Relaxed structures from a DFT study of atomic Cl adsorbed on diamond(111), with one H on each top C atom

They can include metastable forms and reference structures, such as a clean host or a free molecule. Learned potentials proposed many of the starting structures, and made any amorphous part.

A slab (C96ClH32, net moment 1 μB), relaxed in r2SCAN+rVV10 with the first 48 atoms held:
129
Lattice="10.0616 0 0 -5.0308 8.7136 0 0 0 24" pbc="T T F"
H 1.258 0.726 5
H 3.773 0.726 5
H 6.288 0.726 5
H 8.804 0.726 5
H 0 2.905 5
H 2.515 2.905 5
H 5.031 2.905 5
H 7.546 2.905 5
H -1.258 5.083 5
H 1.258 5.083 5
H 3.773 5.083 5
H 6.288 5.083 5
H -2.515 7.261 5
H 0 7.261 5
H 2.515 7.261 5
H 5.031 7.261 5
C 1.258 0.726 6.101
C 3.773 0.726 6.101
C 6.288 0.726 6.101
C 8.804 0.726 6.101
C 0 2.905 6.101
C 2.515 2.905 6.101
C 5.031 2.905 6.101
C 7.546 2.905 6.101
C -1.258 5.083 6.101
C 1.258 5.083 6.101
C 3.773 5.083 6.101
C 6.288 5.083 6.101
C -2.515 7.261 6.101
C 0 7.261 6.101
C 2.515 7.261 6.101
C 5.031 7.261 6.101
C 0 0 6.615
C 2.515 0 6.615
C 5.031 0 6.615
C 7.546 0 6.615
C -1.258 2.178 6.615
C 1.258 2.178 6.615
C 3.773 2.178 6.615
C 6.288 2.178 6.615
C -2.515 4.357 6.615
C 0 4.357 6.615
C 2.515 4.357 6.615
C 5.031 4.357 6.615
C -3.773 6.535 6.615
C -1.258 6.535 6.615
C 1.258 6.535 6.615
C 3.773 6.535 6.615
C 0.001 -0.001 8.154
C 2.516 -0.001 8.154
C 5.032 -0.001 8.154
C 7.547 -0.001 8.154
C -1.257 2.178 8.154
C 1.259 2.178 8.153
C 3.774 2.177 8.154
C 6.29 2.178 8.154
C -2.514 4.356 8.154
C 0.001 4.356 8.154
C 2.517 4.356 8.154
C 5.032 4.356 8.154
C -3.772 6.535 8.154
C -1.257 6.534 8.154
C 1.259 6.535 8.154
C 3.774 6.534 8.154
C -0.003 1.454 8.668
C 2.513 1.454 8.671
C 5.028 1.454 8.671
C 7.543 1.454 8.669
C -1.26 3.632 8.669
C 1.255 3.632 8.67
C 3.771 3.632 8.671
C 6.286 3.632 8.67
C -2.518 5.81 8.671
C -0.003 5.81 8.671
C 2.513 5.811 8.671
C 5.028 5.81 8.671
C -3.776 7.989 8.671
C -1.26 7.989 8.671
C 1.255 7.989 8.671
C 3.77 7.989 8.67
C -0.002 1.454 10.213
C 2.513 1.453 10.216
C 5.031 1.453 10.216
C 7.547 1.454 10.213
C -1.259 3.629 10.213
C 1.255 3.63 10.214
C 3.772 3.631 10.215
C 6.289 3.63 10.214
C -2.516 5.809 10.216
C -0.002 5.809 10.216
C 2.514 5.81 10.216
C 5.03 5.81 10.216
C -3.775 7.989 10.216
C -1.259 7.988 10.215
C 1.257 7.989 10.216
C 3.772 7.99 10.214
C 1.252 0.73 10.707
C 3.769 0.729 10.706
C 6.287 0.73 10.707
C 8.8 0.729 10.704
C -0.005 2.906 10.703
C 2.511 2.907 10.706
C 5.028 2.907 10.706
C 7.543 2.906 10.704
C -1.262 5.082 10.707
C 1.254 5.084 10.706
C 3.769 5.085 10.706
C 6.285 5.084 10.706
C -2.519 7.263 10.706
C -0.003 7.263 10.706
C 2.512 7.264 10.706
C 5.026 7.264 10.706
H 1.242 0.735 11.808
H 3.77 0.729 11.807
H 6.297 0.735 11.808
H 8.801 0.747 11.805
H -0.02 2.898 11.805
H 2.507 2.906 11.807
H 5.033 2.906 11.807
H 7.559 2.898 11.806
H -1.261 5.07 11.808
H 1.251 5.08 11.807
H 3.77 5.085 11.807
H 6.288 5.08 11.807
H -2.519 7.263 11.807
H -0.003 7.263 11.807
H 2.515 7.268 11.807
H 5.025 7.268 11.807
Cl -1.232 2.203 13.843
